Relaxed structures from a DFT study of one Re atom on free-standing pristine monolayer 1T-HfS2

They can include metastable forms and reference structures, such as a clean host or a free molecule. Learned potentials proposed many of the starting structures, and made any amorphous part.

A slab (Hf16ReS32, net moment 3 μB), relaxed in r2SCAN+rVV10:
49
Lattice="14.5334 0 0 -7.2667 12.5863 0 0 0 17" pbc="T T F"
S 6.361 12.054 6.706
S 0.899 2.614 6.835
S 4.543 2.626 6.821
S 8.164 2.629 6.822
S 11.815 2.611 6.843
S 2.72 5.772 6.848
S 6.357 5.774 6.818
S 9.994 5.772 6.849
S 4.536 8.931 6.834
S 8.181 8.934 6.841
S -4.556 12.049 6.847
S -0.911 12.059 6.847
S 2.738 12.056 6.847
S -0.911 5.771 6.857
S -2.721 8.913 6.861
S 0.903 8.915 6.859
Hf 2.738 1.591 8.213
Hf 9.959 1.594 8.212
Hf 6.353 7.858 8.208
Hf 13.626 1.485 8.254
Hf 6.353 1.556 8.29
Hf 0.897 4.707 8.279
Hf 4.53 4.728 8.281
Hf 8.183 4.735 8.284
Hf 11.816 4.704 8.284
Hf -0.911 7.866 8.314
Hf 2.733 7.88 8.279
Hf 9.982 7.877 8.281
Hf -2.739 11.017 8.284
Hf 0.919 11.012 8.282
Hf 4.603 11.049 8.275
Hf 8.123 11.044 8.293
S 4.546 0.536 9.71
S 8.167 0.536 9.708
S -0.909 3.626 9.706
S 2.729 3.659 9.709
S 6.354 3.678 9.7
S 9.982 3.665 9.709
S -2.735 6.81 9.723
S 0.919 6.81 9.72
S 4.555 6.82 9.708
S 8.161 6.815 9.71
S -4.571 9.981 9.722
S -0.908 9.973 9.725
S 2.756 9.984 9.714
S 1.03 0.58 9.816
S 11.669 0.594 9.833
S 6.361 9.858 9.796
Re 6.348 12.082 10.294

A slab (Hf16ReS32, net moment 3 μB), relaxed in r2SCAN+rVV10:
49
Lattice="14.5334 0 0 -7.2667 12.5863 0 0 0 17" pbc="T T F"
S 8.172 8.79 6.724
S -4.438 12.127 6.724
S 6.254 12.124 6.724
S 0.908 2.614 6.795
S 4.58 2.642 6.817
S 8.173 2.623 6.827
S 11.765 2.642 6.815
S 6.361 5.724 6.818
S 9.987 5.723 6.816
S -0.927 5.761 6.796
S 2.741 5.76 6.797
S -2.733 8.92 6.792
S 0.906 8.936 6.795
S 4.548 8.92 6.797
S -0.873 12.087 6.816
S 2.687 12.091 6.815
Hf -6.358 11.011 7.819
Hf 2.786 1.619 8.197
Hf 13.561 1.623 8.192
Hf 0.906 4.74 8.214
Hf 6.349 7.79 8.197
Hf 10 7.793 8.194
Hf -0.9 7.863 8.219
Hf 2.71 7.864 8.217
Hf -2.661 11.045 8.196
Hf 4.47 11.048 8.192
Hf 6.387 1.59 8.318
Hf 9.96 1.591 8.319
Hf -2.722 4.727 8.276
Hf 4.532 4.724 8.279
Hf 8.174 4.686 8.32
Hf 0.903 11.008 8.275
S 4.512 0.51 9.695
S 8.172 0.508 9.743
S 11.834 0.51 9.691
S 0.904 0.624 9.741
S -0.895 3.667 9.679
S 2.709 3.668 9.681
S 6.341 3.682 9.739
S 10.005 3.683 9.741
S -2.725 6.832 9.684
S 0.906 6.82 9.68
S 4.537 6.834 9.682
S 8.174 6.85 9.694
S -4.464 9.918 9.728
S 6.277 9.921 9.735
S -0.92 9.959 9.683
S 2.735 9.958 9.679
Re -6.359 11.018 10.276

A slab (Hf16ReS32, net moment 3 μB), relaxed in r2SCAN+rVV10:
49
Lattice="14.5334 0 0 -7.2667 12.5863 0 0 0 17" pbc="T T F"
S 0.906 2.589 6.706
S 4.528 2.575 6.834
S 8.173 2.575 6.849
S 11.818 2.575 6.835
S -0.89 5.725 6.845
S 2.703 5.726 6.844
S 6.355 5.726 6.819
S 9.992 5.726 6.819
S -2.723 8.875 6.848
S 4.536 8.875 6.849
S 8.173 8.86 6.823
S -4.55 12.034 6.848
S 6.362 12.034 6.848
S 0.906 8.88 6.862
S -0.909 12.018 6.858
S 2.722 12.018 6.859
Hf 4.553 4.68 8.211
Hf 11.793 4.68 8.212
Hf 8.173 10.929 8.215
Hf 6.341 1.535 8.28
Hf 10.005 1.535 8.281
Hf -0.839 1.576 8.263
Hf 2.652 1.576 8.263
Hf 0.907 4.626 8.298
Hf 8.173 4.67 8.278
Hf -0.907 7.815 8.283
Hf 2.72 7.815 8.284
Hf 6.337 7.828 8.287
Hf 10.009 7.828 8.287
Hf -2.734 10.989 8.284
Hf 0.906 10.972 8.314
Hf 4.547 10.989 8.285
S 4.503 0.504 9.709
S 8.173 0.498 9.721
S 11.842 0.504 9.71
S 6.347 3.641 9.708
S 9.999 3.641 9.709
S 0.906 6.746 9.725
S -2.738 6.771 9.711
S 4.551 6.771 9.711
S 8.173 6.768 9.699
S -4.551 9.914 9.709
S -0.92 9.92 9.725
S 2.732 9.92 9.725
S 6.364 9.914 9.709
S 0.906 0.323 9.842
S -1.006 3.699 9.804
S 2.819 3.699 9.805
Re 0.907 2.558 10.294

A slab (Hf16ReS32, net moment 3 μB), relaxed in r2SCAN+rVV10:
49
Lattice="14.5334 0 0 -7.2667 12.5863 0 0 0 17" pbc="T T F"
S 8.157 8.656 6.409
S 11.585 2.708 6.478
S 9.922 5.711 6.579
S -0.897 5.765 6.605
S -2.703 8.918 6.583
S -4.393 12.179 6.607
S 1.037 2.644 6.678
S 8.106 2.579 6.729
S 6.301 5.717 6.693
S 2.747 5.78 6.692
S 0.959 8.947 6.669
S 4.515 8.93 6.663
S -0.868 12.082 6.702
S 2.716 12.054 6.685
S 6.396 12.102 6.796
S 4.423 2.544 6.873
Hf -6.113 10.798 7.609
Hf -1.024 1.875 7.733
Hf 11.741 4.784 8.019
Hf 6.351 7.85 8.048
Hf 9.997 7.796 7.976
Hf -0.883 7.867 7.989
Hf 9.984 1.559 8.128
Hf 8.121 4.679 8.121
Hf 0.93 4.752 8.108
Hf 2.748 7.862 8.138
Hf -2.672 10.991 8.079
Hf 4.507 11.008 8.138
Hf 6.28 1.566 8.19
Hf 4.496 4.646 8.167
Hf 0.917 11.024 8.157
Hf 2.441 1.363 8.475
Re 7.114 12.412 9.249
S -0.98 3.684 9.426
S -2.737 6.831 9.45
S -4.589 9.919 9.37
S 6.509 10.044 9.403
S 11.92 0.595 9.482
S 10.006 3.692 9.517
S 0.874 6.841 9.523
S 8.189 6.84 9.482
S -0.915 9.915 9.522
S 4.52 0.403 9.625
S 8.194 0.516 9.591
S 2.644 3.715 9.616
S 6.353 3.674 9.618
S 4.576 6.849 9.553
S 2.749 9.968 9.598
S 1.138 0.966 10.591

A slab (Hf16ReS32, net moment 3 μB), relaxed in r2SCAN+rVV10:
49
Lattice="14.5334 0 0 -7.2667 12.5863 0 0 0 17" pbc="T T F"
S 1.327 2.78 6.683
S 11.386 2.78 6.684
S -0.91 5.736 7.017
S 2.822 5.83 7.092
S 9.89 5.83 7.092
S -2.767 8.917 7.129
S 0.946 8.916 7.129
S -0.91 12.041 7.141
Hf -0.91 1.99 7.227
S 4.571 2.629 7.184
S 8.141 2.63 7.184
S 6.357 5.813 7.211
S -4.62 12.019 7.183
S 2.799 12.018 7.183
S 4.561 8.943 7.273
S 8.152 8.944 7.273
S 6.356 12.021 7.334
Hf 1.012 4.767 8.379
Hf 11.701 4.768 8.38
Hf 2.619 1.552 8.54
Hf 10.093 1.553 8.539
Hf -0.91 7.866 8.472
Hf 6.358 1.574 8.591
Hf 4.565 4.702 8.602
Hf 8.147 4.703 8.605
Hf 2.755 7.91 8.635
Hf 9.958 7.911 8.633
Hf -2.717 11.024 8.588
Hf 0.895 11.023 8.587
Hf 6.356 7.891 8.714
Hf -6.316 11.056 8.801
Hf 4.494 11.056 8.8
Re 13.624 0.685 9.395
S -0.909 3.212 9.405
S 2.623 3.683 9.943
S 10.09 3.683 9.943
S -2.674 6.713 9.92
S 0.854 6.712 9.92
S 4.528 0.53 9.974
S 8.185 0.529 9.974
S -0.91 9.907 9.984
S 6.356 3.67 10.063
S 4.508 6.787 10.085
S 8.204 6.788 10.085
S -4.442 9.916 10.117
S 2.621 9.916 10.117
S 6.356 9.956 10.182
S 1.231 0.46 10.317
S 11.482 0.461 10.316

A slab (Hf16ReS32, net moment 3 μB), relaxed in r2SCAN+rVV10:
49
Lattice="14.5334 0 0 -7.2667 12.5863 0 0 0 17" pbc="T T F"
S 6.112 12.242 6.432
S 11.399 2.921 6.554
S 1.194 2.772 6.777
S -0.932 5.888 6.857
S 2.732 12.049 6.931
S 2.85 5.822 6.989
S 0.945 8.941 6.973
S 8.079 2.639 7.084
S 9.829 5.885 7.104
S 4.725 8.82 7.064
S 4.447 2.523 7.23
S 6.357 5.751 7.209
S -2.854 8.994 7.175
S -1.052 12.046 7.156
Hf -1.05 2.018 7.429
S 8.19 9.007 7.559
S -5.035 11.904 7.578
Hf 4.734 11.054 8.23
Hf 10.002 1.597 8.29
Hf -2.761 4.811 8.294
Hf 0.922 4.802 8.264
Hf -0.889 7.914 8.383
Hf 0.969 11.039 8.412
Re 0.006 0.003 8.494
Hf 2.76 7.915 8.452
Hf 6.295 1.548 8.593
Hf 4.502 4.671 8.554
Hf 8.153 4.676 8.624
Hf 6.338 7.783 8.741
Hf 10.021 7.783 8.715
Hf -2.742 10.991 8.711
Hf 2.54 1.532 8.784
S 12.308 0.688 9.422
S -0.931 3.583 9.448
Hf 8.299 10.572 9.577
S 8.317 0.542 9.849
S 10.117 3.592 9.83
S 0.906 6.836 9.796
S 2.818 10.064 9.775
S 2.54 3.769 9.942
S -2.567 6.706 9.904
S -0.816 9.949 9.92
S 6.318 3.646 10.032
S 4.411 6.764 10.016
S 4.537 0.536 10.079
S 8.194 6.7 10.15
S 6.064 9.806 10.237
S -4.14 9.674 10.448
S 1.15 0.348 10.568

A slab (Hf16ReS32, net moment 3 μB), relaxed in r2SCAN+rVV10:
49
Lattice="14.5334 0 0 -7.2667 12.5863 0 0 0 17" pbc="T T F"
S 9.82 5.804 6.562
S 2.735 12.063 6.64
S 8.063 2.687 6.746
S 8.107 8.808 6.691
S -2.619 8.927 6.68
S 4.564 8.789 6.804
S 0.98 8.867 6.763
S 6.491 11.945 6.771
S -0.865 12.097 6.773
S -4.431 12.223 6.848
S 11.866 2.663 6.883
S -0.702 5.633 6.918
S 6.282 5.767 6.947
S 4.399 2.598 7.059
S 2.633 5.6 7.093
S 0.336 2.2 7.944
Hf 11.618 4.994 7.862
Hf 9.825 1.562 7.978
Hf -4.535 7.973 8.045
Hf 4.607 11.017 8.016
Hf -6.111 10.901 8.077
Hf -0.848 7.846 8.191
Hf -2.628 10.991 8.182
Hf 0.968 10.965 8.178
Hf 6.281 1.56 8.281
Hf 8.086 4.772 8.286
Hf 2.763 7.851 8.303
Hf 6.368 7.944 8.342
Hf 4.483 4.692 8.48
Hf 2.633 1.409 8.67
Hf 0.849 4.647 8.771
Re 13.951 0.123 9.053
Hf 12.721 2.483 9.219
S 10.196 3.646 9.532
S -2.77 6.826 9.494
S 8.266 0.532 9.599
S 8.261 6.85 9.641
S -4.358 9.811 9.615
S -0.836 9.95 9.624
S 2.762 9.99 9.611
S 6.414 10.181 9.669
S 4.702 0.393 9.809
S 11.643 0.354 9.763
S 6.466 3.635 9.779
S 4.577 6.887 9.802
S 0.897 6.954 9.802
S 2.807 3.623 10.014
S -5.843 12.516 10.21
S -0.936 4.322 10.438

A slab (Hf16ReS32, net moment 3 μB), relaxed in r2SCAN+rVV10:
49
Lattice="14.5334 0 0 -7.2667 12.5863 0 0 0 17" pbc="T T F"
S 8.174 2.629 6.336
S 4.624 2.672 6.346
S 11.724 2.671 6.349
S 6.361 5.767 6.337
S 9.985 5.766 6.337
S 8.173 8.82 6.347
S -0.855 5.74 6.438
S 2.667 5.74 6.438
S 0.906 8.916 6.376
S -2.724 8.979 6.436
S 4.537 8.981 6.438
S -0.964 12.029 6.436
S 2.778 12.029 6.438
S 0.906 2.427 6.835
S -4.714 12.162 6.832
S 6.527 12.161 6.835
Hf 6.448 1.578 7.809
Hf 9.898 1.577 7.81
Hf 8.173 4.722 7.83
Hf 4.587 4.798 7.81
Hf 11.757 4.798 7.812
Hf 6.312 7.786 7.81
Hf 10.033 7.787 7.809
Hf -0.902 7.872 7.828
Hf 2.715 7.874 7.828
Hf 0.905 11.004 7.828
Hf 0.906 4.727 7.977
Hf -2.724 11.013 7.976
Hf 4.537 11.014 7.979
Hf 3.122 1.804 8.071
Hf 13.224 1.805 8.075
Hf 8.173 10.553 8.072
Re 0.907 0.525 8.59
S 6.385 3.688 9.249
S 9.961 3.689 9.249
S 8.173 6.786 9.249
S 8.173 0.517 9.296
S -2.719 6.824 9.297
S 4.532 6.823 9.297
S 0.906 6.866 9.319
S -0.87 9.942 9.318
S 2.682 9.942 9.319
S 4.734 0.53 9.419
S 11.612 0.53 9.422
S -1.011 3.839 9.421
S 2.825 3.837 9.419
S -4.45 9.795 9.419
S 6.263 9.794 9.42
S 0.909 0.525 10.664

A slab (Hf16ReS32, net moment 3 μB), relaxed in r2SCAN+rVV10:
49
Lattice="14.5334 0 0 -7.2667 12.5863 0 0 0 17" pbc="T T F"
S 0.639 3.042 6.41
S -0.988 5.722 7.385
S 2.819 5.691 7.374
S 0.903 8.914 7.381
S 4.559 8.93 7.409
S 8.184 8.94 7.404
S -2.736 8.962 7.447
S 6.398 5.741 7.478
S 9.954 5.753 7.478
S -0.922 12.087 7.518
S 2.714 12.087 7.483
S 6.353 12.197 7.519
S 4.558 2.561 7.629
S 8.158 2.621 7.551
S 11.761 2.569 7.576
S -4.536 12.234 7.596
Re 0.982 1.356 7.751
Hf 0.948 4.371 8.525
Hf -0.867 7.792 8.833
Hf 2.692 7.797 8.809
Hf 6.353 7.882 8.845
Hf -2.742 4.756 8.895
Hf 4.588 4.757 8.92
Hf -4.527 7.886 8.864
Hf 0.916 10.948 8.878
Hf 4.55 11.002 8.873
Hf 8.162 10.983 8.861
Hf 6.421 1.545 9.024
Hf 9.903 1.549 8.981
Hf 8.188 4.744 9.012
Hf -2.714 11 8.952
Hf 13.306 1.627 9.269
Hf 3.033 1.681 9.39
S 0.917 6.677 10.126
S 0.893 0.579 10.204
S -0.863 3.796 10.323
S -2.723 6.845 10.31
S 4.544 6.864 10.299
S 8.173 6.879 10.332
S -0.893 9.891 10.306
S 2.727 9.884 10.27
S -4.568 9.951 10.337
S 6.361 9.955 10.316
S 8.19 0.436 10.421
S 6.367 3.693 10.417
S 10 3.681 10.396
S 2.698 3.86 10.393
S 11.622 0.376 10.522
S 4.756 0.382 10.59

A slab (Hf16ReS32, net moment 3 μB), relaxed in r2SCAN+rVV10:
49
Lattice="14.5334 0 0 -7.2667 12.5863 0 0 0 17" pbc="T T F"
S -4.071 12.174 6.588
S 5.952 12.137 6.692
S 0.902 1.866 6.812
S -0.857 5.73 6.944
S 2.668 5.734 6.95
S -2.79 8.913 6.933
S 0.905 8.935 6.905
S 4.587 8.924 6.948
S 4.5 2.601 7.02
S 11.846 2.581 7.03
S 8.173 2.659 6.98
S 6.369 5.86 7.002
S 9.973 5.852 6.998
S -0.875 12.087 6.975
S 2.692 12.083 6.988
Re -6.304 11.938 7.187
S 8.183 9.444 7.361
Hf -0.945 7.922 8.304
Hf 2.752 7.919 8.316
Hf 6.35 1.59 8.392
Hf 9.984 1.594 8.405
Hf -2.703 4.684 8.357
Hf 4.515 4.695 8.369
Hf 8.168 4.756 8.42
Hf -2.782 11.047 8.372
Hf 0.886 11.036 8.402
Hf 4.528 11.043 8.415
Hf 2.668 1.38 8.509
Hf 13.683 1.374 8.534
Hf 0.905 4.884 8.535
Hf -4.526 7.912 8.468
Hf 6.346 7.935 8.463
Hf -6.331 11.149 9.568
S -0.884 3.649 9.765
S 2.691 3.647 9.764
S 6.341 3.699 9.835
S 10.002 3.702 9.835
S -2.693 6.836 9.806
S 4.511 6.848 9.809
S 0.899 6.876 9.843
S -0.89 9.93 9.779
S 2.673 9.921 9.802
S 4.566 0.457 9.877
S 8.164 0.547 9.854
S 11.768 0.466 9.898
S 8.171 6.87 9.851
S -4.255 9.912 10.104
S 6.096 9.934 10.09
S 0.903 0.884 10.412

A slab (Hf16ReS32, net moment 3 μB), relaxed in r2SCAN+rVV10:
49
Lattice="14.5334 0 0 -7.2667 12.5863 0 0 0 17" pbc="T T F"
S 8.09 8.509 6.684
S -4.19 12.372 6.672
S -2.761 8.954 7.011
S 9.985 5.679 7.083
S -0.934 5.755 7.123
S 2.697 5.799 7.137
S 0.923 8.971 7.125
S -0.809 12.137 7.088
S 0.827 2.599 7.178
S 8.206 2.619 7.202
S 4.55 2.663 7.181
S 6.337 5.755 7.172
S 4.532 9.024 7.178
Hf -5.997 10.845 7.221
S 11.813 2.612 7.265
S 2.755 12.086 7.268
S 6.313 12.103 7.327
Hf 9.969 7.777 8.373
Hf -2.634 11.099 8.377
Hf 2.638 1.497 8.54
Hf -0.917 7.886 8.465
Hf 6.375 7.971 8.527
Hf 6.346 1.625 8.594
Hf 0.917 4.743 8.587
Hf 4.53 4.733 8.586
Hf 8.14 4.726 8.591
Hf 11.822 4.694 8.623
Hf 2.719 7.873 8.583
Hf 0.956 11.041 8.63
Hf 10.006 1.583 8.709
Hf -0.854 1.618 8.791
Hf 4.551 10.976 8.797
S -4.944 10.224 9.4
Re 7.41 11.504 9.389
S 4.495 0.452 9.939
S -2.8 6.94 9.912
S 8.226 6.918 9.933
S -1.031 9.991 9.916
S 2.716 3.678 9.97
S 4.544 6.844 9.968
S 0.85 6.868 9.98
S 8.126 0.536 10.079
S 6.351 3.693 10.055
S 9.971 3.737 10.075
S -0.912 3.809 10.11
S 2.629 9.92 10.112
S 11.794 0.551 10.175
S 1.002 0.879 10.328
S 6.153 9.741 10.293

A slab (Hf16ReS32, net moment 3 μB), relaxed in r2SCAN+rVV10:
49
Lattice="14.5334 0 0 -7.2667 12.5863 0 0 0 17" pbc="T T F"
S 6.199 11.51 6.545
S 1.082 2.898 6.904
S -5.235 12.482 6.881
S 0.92 8.911 7.009
S 4.539 8.866 7.045
S -0.973 12.035 7.041
S 2.735 12.145 7.01
S 4.476 2.62 7.122
S 8.249 2.605 7.091
S -0.916 5.739 7.067
S 10.072 5.715 7.104
S 2.744 5.782 7.094
S 6.389 5.752 7.065
S 8.197 8.948 7.09
S -2.717 8.981 7.061
Re -0.224 0.954 7.246
S 12.234 2.341 7.452
Hf 6.314 1.579 8.438
Hf -0.876 7.816 8.439
Hf 0.984 11.018 8.399
Hf 4.638 11.115 8.394
Hf 4.571 4.733 8.504
Hf 8.211 4.723 8.513
Hf -4.544 7.9 8.476
Hf 2.771 7.909 8.496
Hf 6.373 7.884 8.46
Hf 8.026 11.148 8.55
Hf 9.993 1.54 8.58
Hf 2.543 1.63 8.633
Hf -2.648 4.682 8.569
Hf 0.961 4.765 8.554
Hf -2.565 10.925 8.644
Hf 13.662 1.442 9.624
S -4.558 10.027 9.846
S 4.511 0.521 9.856
S 8.152 0.49 9.906
S 6.377 3.65 9.926
S -2.688 6.826 9.917
S 4.576 6.832 9.941
S 8.196 6.83 9.924
S 0.903 6.908 9.93
S 2.714 9.989 9.853
S 6.279 9.994 9.928
S 2.712 3.74 10.005
S 10.028 3.655 9.951
S -0.841 9.953 9.958
S 11.575 0.288 10.212
S -0.813 3.88 10.177
S 1.204 0.38 10.455

A slab (Hf16ReS32, net moment 3 μB), relaxed in r2SCAN+rVV10:
49
Lattice="14.5334 0 0 -7.2667 12.5863 0 0 0 17" pbc="T T F"
S 6.251 12.001 6.205
S 11.658 2.642 6.56
S 8.116 8.777 6.56
S 9.926 5.732 6.689
S -0.881 5.754 6.681
S 4.526 8.833 6.654
S -2.725 8.948 6.681
S 0.915 8.92 6.721
S 2.645 12.091 6.653
S 1.089 2.58 6.8
S 8.105 2.604 6.793
S 2.745 5.729 6.787
S 6.307 5.72 6.794
S -0.933 12.102 6.786
S -4.489 12.242 6.8
S 4.436 2.563 7.012
Hf 13.605 1.49 7.688
Hf 8.091 11.041 7.689
Hf 4.54 11.014 7.866
Hf 9.955 1.59 8.111
Hf 11.806 4.696 8.065
Hf 6.353 7.829 8.112
Hf -0.929 7.856 8.108
Hf 9.968 7.879 8.064
Hf 0.87 4.696 8.201
Hf 8.166 4.717 8.22
Hf 2.706 7.848 8.177
Hf -2.766 10.995 8.199
Hf 0.881 11.008 8.176
Hf 6.295 1.564 8.307
Hf 4.499 4.673 8.308
Hf 2.535 1.465 8.638
S -0.973 3.524 9.424
S -4.702 9.984 9.423
S 11.99 0.471 9.474
S -2.76 6.799 9.505
S 2.829 10.026 9.49
S 6.402 10.149 9.475
S 8.251 0.501 9.633
S 10.028 3.644 9.578
S 0.871 6.834 9.592
S 4.558 6.897 9.634
S 8.169 6.865 9.578
S -0.915 9.926 9.592
S 6.383 3.686 9.718
Re 7.045 12.459 9.743
S 4.586 0.408 9.765
S 2.645 3.77 9.766
S 1.43 0.827 10.796
